Relaxed structures from a DFT study of the reaction aniline → NHPh* + H* (dissociative adsorption) on bare Ru(0001)

They can include metastable forms and reference structures, such as a clean host or a free molecule. Learned potentials proposed many of the starting structures, and made any amorphous part.

A slab (C6H7NRu64), relaxed in r2SCAN+rVV10 with the first 32 atoms held:
78
Lattice="10.788 0 0 -5.394 9.3427 0 0 0 22.5" pbc="T T F"
Ru 0 1.557 6
Ru 2.697 1.557 6
Ru 5.394 1.557 6
Ru 8.091 1.557 6
Ru -1.348 3.893 6
Ru 1.349 3.893 6
Ru 4.046 3.893 6
Ru 6.743 3.893 6
Ru -2.697 6.229 6
Ru 0 6.229 6
Ru 2.697 6.229 6
Ru 5.394 6.229 6
Ru -4.045 8.564 6
Ru -1.348 8.564 6
Ru 1.349 8.564 6
Ru 4.046 8.564 6
Ru 1.349 0.779 8.126
Ru 4.045 0.779 8.126
Ru 6.743 0.779 8.126
Ru 9.44 0.779 8.126
Ru 0 3.114 8.126
Ru 2.697 3.114 8.126
Ru 5.394 3.114 8.126
Ru 8.091 3.114 8.126
Ru -1.348 5.45 8.126
Ru 1.349 5.45 8.126
Ru 4.046 5.45 8.126
Ru 6.743 5.45 8.126
Ru -2.697 7.786 8.126
Ru 0 7.786 8.126
Ru 2.697 7.786 8.126
Ru 5.394 7.786 8.126
Ru 5.392 1.559 10.227
Ru 5.392 6.223 10.243
Ru -4.044 8.563 10.244
Ru 4.039 8.563 10.244
Ru -0.002 1.55 10.256
Ru 2.693 1.561 10.25
Ru 8.09 1.561 10.25
Ru -1.353 3.893 10.265
Ru 1.347 3.893 10.266
Ru 4.039 3.89 10.252
Ru 6.743 3.889 10.251
Ru -2.702 6.231 10.256
Ru -0.003 6.221 10.261
Ru 2.697 6.232 10.256
Ru -1.353 8.566 10.254
Ru 1.347 8.566 10.255
Ru 1.308 0.766 12.292
Ru 4 0.768 12.329
Ru 6.78 0.769 12.333
Ru 9.473 0.766 12.291
Ru -0.005 3.105 12.3
Ru 2.655 3.139 12.317
Ru 5.388 3.15 12.343
Ru 8.125 3.138 12.319
Ru -1.375 5.435 12.298
Ru 1.369 5.436 12.298
Ru 4.027 5.486 12.296
Ru 6.753 5.484 12.295
Ru -0.006 7.746 12.338
Ru -2.744 7.76 12.289
Ru 2.736 7.76 12.289
Ru 5.39 7.784 12.304
C 5.392 0.128 14.449
C 6.643 2.248 14.411
C 4.176 2.268 14.417
C 4.141 0.826 14.476
C 6.652 0.807 14.481
C 5.414 2.986 14.492
N -0.012 8.059 14.53
H 3.262 2.797 14.694
H 7.565 2.765 14.686
H 3.271 0.333 14.898
H 7.516 0.298 14.896
H 5.423 3.994 14.892
H 0.824 7.648 14.93
H -0.858 7.66 14.921

A slab (C6H7NRu64), relaxed in r2SCAN+rVV10 with the first 32 atoms held:
78
Lattice="10.788 0 0 -5.394 9.3427 0 0 0 22.5" pbc="T T F"
Ru 0 1.557 6
Ru 2.697 1.557 6
Ru 5.394 1.557 6
Ru 8.091 1.557 6
Ru -1.348 3.893 6
Ru 1.349 3.893 6
Ru 4.046 3.893 6
Ru 6.743 3.893 6
Ru -2.697 6.229 6
Ru 0 6.229 6
Ru 2.697 6.229 6
Ru 5.394 6.229 6
Ru -4.045 8.564 6
Ru -1.348 8.564 6
Ru 1.349 8.564 6
Ru 4.046 8.564 6
Ru 1.349 0.779 8.126
Ru 4.045 0.779 8.126
Ru 6.743 0.779 8.126
Ru 9.44 0.779 8.126
Ru 0 3.114 8.126
Ru 2.697 3.114 8.126
Ru 5.394 3.114 8.126
Ru 8.091 3.114 8.126
Ru -1.348 5.45 8.126
Ru 1.349 5.45 8.126
Ru 4.046 5.45 8.126
Ru 6.743 5.45 8.126
Ru -2.697 7.786 8.126
Ru 0 7.786 8.126
Ru 2.697 7.786 8.126
Ru 5.394 7.786 8.126
Ru 1.346 3.891 10.247
Ru 4.041 3.893 10.241
Ru -2.711 6.23 10.243
Ru -4.05 8.565 10.242
Ru -1.349 8.574 10.229
Ru 1.349 8.563 10.243
Ru 0 1.559 10.255
Ru 2.697 1.561 10.255
Ru 5.389 1.556 10.251
Ru 8.083 1.558 10.257
Ru -1.352 3.898 10.253
Ru 6.738 3.898 10.255
Ru -0.005 6.221 10.254
Ru 2.699 6.225 10.253
Ru 5.393 6.223 10.262
Ru 4.043 8.562 10.256
Ru 1.325 0.807 12.289
Ru 4.038 0.822 12.297
Ru 6.752 0.791 12.292
Ru 9.433 0.778 12.299
Ru -0.005 3.062 12.288
Ru 2.701 3.095 12.297
Ru 5.381 3.107 12.303
Ru 8.08 3.062 12.288
Ru 1.379 5.438 12.338
Ru 6.702 5.42 12.323
Ru 4.068 5.452 12.297
Ru 0.002 7.813 12.313
Ru 2.729 7.802 12.285
Ru 5.355 7.801 12.293
Ru -1.379 5.4 12.395
Ru -2.73 7.818 12.361
C -2.579 5.9 14.384
C -1.271 5.327 14.541
N 1.142 5.64 14.531
C -0.15 6.205 14.464
C -2.765 7.338 14.48
C -0.276 7.638 14.46
C -1.622 8.183 14.459
H 7.358 5.267 14.652
H -1.736 9.216 14.779
H -1.143 4.318 14.917
H 1.864 6.262 14.879
H -3.7 7.71 14.885
H 0.513 8.219 14.927
H 1.187 4.722 14.96

A slab (C6H7NRu64), relaxed in r2SCAN+rVV10 with the first 32 atoms held:
78
Lattice="10.788 0 0 -5.394 9.3427 0 0 0 22.5" pbc="T T F"
Ru 0 1.557 6
Ru 2.697 1.557 6
Ru 5.394 1.557 6
Ru 8.091 1.557 6
Ru -1.348 3.893 6
Ru 1.349 3.893 6
Ru 4.046 3.893 6
Ru 6.743 3.893 6
Ru -2.697 6.229 6
Ru 0 6.229 6
Ru 2.697 6.229 6
Ru 5.394 6.229 6
Ru -4.045 8.564 6
Ru -1.348 8.564 6
Ru 1.349 8.564 6
Ru 4.046 8.564 6
Ru 1.349 0.779 8.126
Ru 4.045 0.779 8.126
Ru 6.743 0.779 8.126
Ru 9.44 0.779 8.126
Ru 0 3.114 8.126
Ru 2.697 3.114 8.126
Ru 5.394 3.114 8.126
Ru 8.091 3.114 8.126
Ru -1.348 5.45 8.126
Ru 1.349 5.45 8.126
Ru 4.046 5.45 8.126
Ru 6.743 5.45 8.126
Ru -2.697 7.786 8.126
Ru 0 7.786 8.126
Ru 2.697 7.786 8.126
Ru 5.394 7.786 8.126
Ru -0.004 1.558 10.242
Ru 2.696 1.567 10.228
Ru 5.395 1.556 10.242
Ru -0.002 6.226 10.247
Ru 2.693 6.229 10.242
Ru -4.06 8.566 10.243
Ru 8.089 1.555 10.256
Ru -1.349 3.895 10.255
Ru 1.348 3.896 10.254
Ru 4.04 3.892 10.25
Ru 6.735 3.893 10.257
Ru -2.701 6.234 10.253
Ru 5.39 6.234 10.256
Ru -1.354 8.557 10.254
Ru 1.35 8.561 10.253
Ru 4.044 8.559 10.262
Ru 4.045 0.805 12.312
Ru 6.774 0.795 12.285
Ru 9.4 0.794 12.293
Ru -0.023 3.143 12.289
Ru 5.402 3.126 12.292
Ru 8.084 3.114 12.299
Ru 2.69 3.156 12.296
Ru -1.354 5.398 12.288
Ru 1.352 5.431 12.297
Ru 4.032 5.443 12.303
Ru 6.731 5.397 12.288
Ru 0.029 7.774 12.338
Ru 2.719 7.787 12.298
Ru 5.354 7.755 12.325
Ru 1.316 0.813 12.364
Ru -2.728 7.736 12.394
C -3.938 8.222 14.383
C 1.265 0.317 14.482
C 3.752 0.627 14.457
C 2.404 1.166 14.466
C -2.628 7.655 14.542
N -0.215 7.977 14.529
C -1.511 8.537 14.461
H 6.002 7.585 14.651
H 2.286 2.196 14.791
H 0.327 0.684 14.881
H 4.54 1.21 14.926
H -2.496 6.645 14.914
H 0.502 8.603 14.879
H -0.167 7.06 14.959

A slab (C6H7NRu64), relaxed in r2SCAN+rVV10 with the first 32 atoms held:
78
Lattice="10.788 0 0 -5.394 9.3427 0 0 0 22.5" pbc="T T F"
Ru 0 1.557 6
Ru 2.697 1.557 6
Ru 5.394 1.557 6
Ru 8.091 1.557 6
Ru -1.348 3.893 6
Ru 1.348 3.893 6
Ru 4.045 3.893 6
Ru 6.743 3.893 6
Ru -2.697 6.228 6
Ru 0 6.228 6
Ru 2.697 6.228 6
Ru 5.394 6.228 6
Ru -4.045 8.564 6
Ru -1.348 8.564 6
Ru 1.348 8.564 6
Ru 4.045 8.564 6
Ru 1.348 0.779 8.126
Ru 4.045 0.779 8.126
Ru 6.743 0.779 8.126
Ru 9.44 0.779 8.126
Ru 0 3.114 8.126
Ru 2.697 3.114 8.126
Ru 5.394 3.114 8.126
Ru 8.091 3.114 8.126
Ru -1.348 5.45 8.126
Ru 1.348 5.45 8.126
Ru 4.045 5.45 8.126
Ru 6.743 5.45 8.126
Ru -2.697 7.786 8.126
Ru 0 7.786 8.126
Ru 2.697 7.786 8.126
Ru 5.394 7.786 8.126
Ru 6.741 3.888 10.243
Ru -2.695 6.227 10.244
Ru 5.388 6.227 10.243
Ru -1.352 8.569 10.25
Ru 1.347 8.567 10.227
Ru 4.045 8.569 10.25
Ru -0.004 1.558 10.266
Ru 2.696 1.558 10.266
Ru 5.388 1.554 10.252
Ru 8.092 1.554 10.251
Ru -1.353 3.896 10.256
Ru 1.346 3.886 10.261
Ru 4.046 3.896 10.256
Ru -0.004 6.231 10.254
Ru 2.696 6.231 10.255
Ru -4.047 8.557 10.256
Ru 1.344 0.769 12.301
Ru 4.005 0.804 12.318
Ru 6.738 0.814 12.346
Ru 9.473 0.803 12.319
Ru -0.025 3.1 12.298
Ru 2.717 3.101 12.298
Ru 8.102 3.149 12.295
Ru 5.377 3.151 12.296
Ru -1.395 5.425 12.289
Ru 1.343 5.411 12.339
Ru 4.085 5.424 12.288
Ru 6.739 5.449 12.304
Ru -2.736 7.773 12.291
Ru -0.044 7.776 12.328
Ru 2.734 7.775 12.331
Ru 5.427 7.774 12.291
C 1.349 7.143 14.446
C 0.125 9.279 14.417
C 2.591 9.269 14.416
C 6.755 0.658 14.497
N 1.343 5.73 14.528
C 0.096 7.837 14.475
C 2.606 7.827 14.479
H 8.905 0.445 14.692
H 4.604 0.463 14.693
H 6.76 1.669 14.888
H 0.5 5.33 14.926
H 2.182 5.324 14.927
H -0.772 7.34 14.898
H 3.473 7.321 14.892

A slab (C6H7NRu64), relaxed in r2SCAN+rVV10 with the first 32 atoms held:
78
Lattice="10.788 0 0 -5.394 9.3427 0 0 0 22.5" pbc="T T F"
Ru 0 1.557 6
Ru 2.697 1.557 6
Ru 5.394 1.557 6
Ru 8.091 1.557 6
Ru -1.348 3.893 6
Ru 1.349 3.893 6
Ru 4.046 3.893 6
Ru 6.743 3.893 6
Ru -2.697 6.229 6
Ru 0 6.229 6
Ru 2.697 6.229 6
Ru 5.394 6.229 6
Ru -4.045 8.564 6
Ru -1.348 8.564 6
Ru 1.349 8.564 6
Ru 4.046 8.564 6
Ru 1.349 0.779 8.126
Ru 4.045 0.779 8.126
Ru 6.743 0.779 8.126
Ru 9.44 0.779 8.126
Ru 0 3.114 8.126
Ru 2.697 3.114 8.126
Ru 5.394 3.114 8.126
Ru 8.091 3.114 8.126
Ru -1.348 5.45 8.126
Ru 1.349 5.45 8.126
Ru 4.046 5.45 8.126
Ru 6.743 5.45 8.126
Ru -2.697 7.786 8.126
Ru 0 7.786 8.126
Ru 2.697 7.786 8.126
Ru 5.394 7.786 8.126
Ru 0.008 1.562 10.245
Ru -1.355 3.892 10.247
Ru -2.704 6.232 10.246
Ru -0.004 6.233 10.248
Ru 2.699 6.22 10.241
Ru 5.388 6.229 10.249
Ru -4.052 8.572 10.248
Ru 4.046 8.562 10.23
Ru 2.696 1.56 10.262
Ru 5.393 1.559 10.257
Ru 8.089 1.558 10.253
Ru 1.339 3.899 10.253
Ru 4.045 3.893 10.269
Ru 6.741 3.896 10.256
Ru -1.351 8.563 10.261
Ru 1.355 8.572 10.26
Ru 1.384 0.808 12.307
Ru 4.013 0.785 12.292
Ru 6.718 0.798 12.348
Ru 9.453 0.824 12.321
Ru 2.681 3.123 12.297
Ru 5.384 3.141 12.295
Ru 0.013 3.156 12.286
Ru 8.083 3.161 12.291
Ru -1.358 5.435 12.325
Ru 1.327 5.419 12.286
Ru 4.039 5.409 12.31
Ru 6.748 5.429 12.293
Ru 2.671 7.743 12.334
Ru -2.691 7.794 12.314
Ru -0.027 7.777 12.302
Ru 5.404 7.778 12.332
H -1.359 7.016 13.407
C 8.021 0.009 14.436
C 10.515 0.031 14.434
C 3.929 7.223 14.449
N 6.861 0.721 14.461
C 9.273 0.744 14.455
C 2.665 7.899 14.485
C 5.17 7.94 14.482
H 0.629 0.579 14.711
H 3.946 6.165 14.717
H 6.08 0.132 14.752
H 9.238 1.754 14.851
H 1.797 7.379 14.879
H 6.048 7.456 14.896

A slab (C6H7NRu64), relaxed in r2SCAN+rVV10 with the first 32 atoms held:
78
Lattice="10.788 0 0 -5.394 9.3427 0 0 0 22.5" pbc="T T F"
Ru 0 1.557 6
Ru 2.697 1.557 6
Ru 5.394 1.557 6
Ru 8.091 1.557 6
Ru -1.348 3.893 6
Ru 1.349 3.893 6
Ru 4.046 3.893 6
Ru 6.743 3.893 6
Ru -2.697 6.229 6
Ru 0 6.229 6
Ru 2.697 6.229 6
Ru 5.394 6.229 6
Ru -4.045 8.564 6
Ru -1.348 8.564 6
Ru 1.349 8.564 6
Ru 4.046 8.564 6
Ru 1.349 0.779 8.126
Ru 4.045 0.779 8.126
Ru 6.743 0.779 8.126
Ru 9.44 0.779 8.126
Ru 0 3.114 8.126
Ru 2.697 3.114 8.126
Ru 5.394 3.114 8.126
Ru 8.091 3.114 8.126
Ru -1.348 5.45 8.126
Ru 1.349 5.45 8.126
Ru 4.046 5.45 8.126
Ru 6.743 5.45 8.126
Ru -2.697 7.786 8.126
Ru 0 7.786 8.126
Ru 2.697 7.786 8.126
Ru 5.394 7.786 8.126
Ru -0.003 1.56 10.243
Ru 5.389 1.563 10.244
Ru 8.094 1.573 10.247
Ru -1.35 3.891 10.249
Ru -2.698 6.235 10.249
Ru 2.696 6.213 10.221
Ru 5.393 6.228 10.24
Ru 1.34 8.568 10.222
Ru 4.061 8.576 10.245
Ru 2.686 1.563 10.264
Ru 1.341 3.897 10.257
Ru 4.043 3.891 10.256
Ru 6.745 3.895 10.253
Ru -0.008 6.243 10.26
Ru -4.054 8.565 10.255
Ru -1.35 8.551 10.274
Ru 1.359 0.805 12.291
Ru 3.996 0.811 12.283
Ru 6.683 0.786 12.293
Ru 0.001 3.138 12.293
Ru 2.689 3.134 12.299
Ru 5.392 3.125 12.289
Ru 8.083 3.165 12.295
Ru -1.358 5.435 12.326
Ru 1.343 5.412 12.285
Ru 4.052 5.407 12.29
Ru 6.758 5.428 12.294
Ru 2.698 7.745 12.278
Ru -2.705 7.789 12.322
Ru 9.448 0.8 12.415
Ru 5.406 7.773 12.377
Ru 0.028 7.851 12.444
H -1.331 7.025 13.4
N 0.964 9.014 14.054
C 2.343 8.741 14.284
C 2.807 7.397 14.41
C 8.679 0.503 14.477
C 4.231 7.143 14.463
C 5.172 8.207 14.541
C 10.07 0.232 14.564
H 2.113 6.618 14.712
H 5.862 0.133 14.811
H 4.552 6.144 14.754
H 8.281 1.441 14.85
H -0.063 0.998 14.964
H 6.15 8.011 14.966

A slab (C6H7NRu64), relaxed in r2SCAN+rVV10 with the first 32 atoms held:
78
Lattice="10.788 0 0 -5.394 9.3427 0 0 0 22.5" pbc="T T F"
Ru 0 1.557 6
Ru 2.697 1.557 6
Ru 5.394 1.557 6
Ru 8.091 1.557 6
Ru -1.348 3.893 6
Ru 1.349 3.893 6
Ru 4.046 3.893 6
Ru 6.743 3.893 6
Ru -2.697 6.229 6
Ru 0 6.229 6
Ru 2.697 6.229 6
Ru 5.394 6.229 6
Ru -4.045 8.564 6
Ru -1.348 8.564 6
Ru 1.349 8.564 6
Ru 4.046 8.564 6
Ru 1.349 0.779 8.126
Ru 4.045 0.779 8.126
Ru 6.743 0.779 8.126
Ru 9.44 0.779 8.126
Ru 0 3.114 8.126
Ru 2.697 3.114 8.126
Ru 5.394 3.114 8.126
Ru 8.091 3.114 8.126
Ru -1.348 5.45 8.126
Ru 1.349 5.45 8.126
Ru 4.046 5.45 8.126
Ru 6.743 5.45 8.126
Ru -2.697 7.786 8.126
Ru 0 7.786 8.126
Ru 2.697 7.786 8.126
Ru 5.394 7.786 8.126
Ru 8.09 1.539 10.222
Ru 5.396 1.556 10.246
Ru -1.335 3.905 10.237
Ru 6.721 3.901 10.219
Ru -2.692 6.229 10.244
Ru 5.379 6.229 10.235
Ru -4.047 8.561 10.249
Ru -0.004 1.553 10.257
Ru 2.702 1.558 10.251
Ru 1.345 3.887 10.259
Ru 4.046 3.895 10.253
Ru -0.005 6.229 10.265
Ru 2.692 6.227 10.26
Ru -1.344 8.564 10.255
Ru 1.344 8.565 10.256
Ru 4.05 8.568 10.256
Ru 9.462 0.737 12.294
Ru 1.348 0.783 12.298
Ru 4.027 0.769 12.292
Ru 0.04 3.112 12.287
Ru 2.674 3.12 12.294
Ru 8.144 3.079 12.261
Ru 1.369 5.436 12.327
Ru 4.004 5.469 12.289
Ru 6.799 5.502 12.297
Ru -2.698 7.84 12.29
Ru -0.008 7.789 12.323
Ru 2.719 7.765 12.29
Ru 5.388 7.779 12.29
Ru 6.754 0.74 12.396
Ru 5.343 3.132 12.412
Ru -1.425 5.438 12.45
H -0.029 6.21 13.391
N -2.875 5.136 14.062
C 7.423 3.817 14.271
C 8.303 2.699 14.394
C 6.327 1.153 14.531
C 7.733 1.357 14.464
C 5.446 2.313 14.535
C 5.983 3.625 14.455
H -1.466 2.859 14.732
H 8.384 0.56 14.814
H 5.417 4.47 14.835
H -3.015 5.79 14.827
H 4.449 2.186 14.943
H 5.954 0.232 14.964

A slab (C6H7NRu64), relaxed in r2SCAN+rVV10 with the first 32 atoms held:
78
Lattice="10.788 0 0 -5.394 9.3427 0 0 0 22.5" pbc="T T F"
Ru 0 1.557 6
Ru 2.697 1.557 6
Ru 5.394 1.557 6
Ru 8.091 1.557 6
Ru -1.348 3.893 6
Ru 1.348 3.893 6
Ru 4.045 3.893 6
Ru 6.743 3.893 6
Ru -2.697 6.228 6
Ru 0 6.228 6
Ru 2.697 6.228 6
Ru 5.394 6.228 6
Ru -4.045 8.564 6
Ru -1.348 8.564 6
Ru 1.348 8.564 6
Ru 4.045 8.564 6
Ru 1.348 0.779 8.126
Ru 4.045 0.779 8.126
Ru 6.743 0.779 8.126
Ru 9.44 0.779 8.126
Ru 0 3.114 8.126
Ru 2.697 3.114 8.126
Ru 5.394 3.114 8.126
Ru 8.091 3.114 8.126
Ru -1.348 5.45 8.126
Ru 1.348 5.45 8.126
Ru 4.045 5.45 8.126
Ru 6.743 5.45 8.126
Ru -2.697 7.786 8.126
Ru 0 7.786 8.126
Ru 2.697 7.786 8.126
Ru 5.394 7.786 8.126
Ru -0.005 1.548 10.249
Ru 2.676 1.568 10.221
Ru 5.407 1.573 10.22
Ru 8.092 1.569 10.234
Ru 4.039 3.893 10.246
Ru -1.351 8.544 10.236
Ru 1.344 8.561 10.245
Ru -1.348 3.897 10.269
Ru 1.347 3.897 10.262
Ru 6.739 3.891 10.254
Ru -2.707 6.236 10.254
Ru 0 6.234 10.272
Ru 2.693 6.226 10.255
Ru 5.388 6.222 10.254
Ru -4.05 8.567 10.255
Ru 4.039 8.567 10.25
Ru 3.978 0.746 12.26
Ru 6.751 0.704 12.3
Ru 1.293 0.782 12.29
Ru 9.428 0.787 12.29
Ru -0.037 3.103 12.314
Ru 8.106 3.128 12.289
Ru -1.375 5.456 12.323
Ru 1.345 5.473 12.321
Ru 4.045 5.468 12.294
Ru 6.745 5.462 12.295
Ru -2.713 7.747 12.289
Ru 2.726 7.758 12.29
Ru 5.392 7.785 12.298
Ru 2.663 3.113 12.391
Ru 5.426 3.152 12.42
Ru 0.025 7.851 12.396
H -0.022 4.672 13.387
N 0.479 9.227 14.056
C 4.985 0.974 14.269
C 3.576 0.778 14.393
C 2.703 1.944 14.467
C 5.544 2.316 14.459
C 3.235 3.26 14.535
C 4.679 3.439 14.546
H -2.192 9.157 14.725
H 1.683 1.782 14.807
H 6.557 2.379 14.843
H 1.141 9.043 14.804
H 2.621 4.048 14.954
H 5.068 4.362 14.961
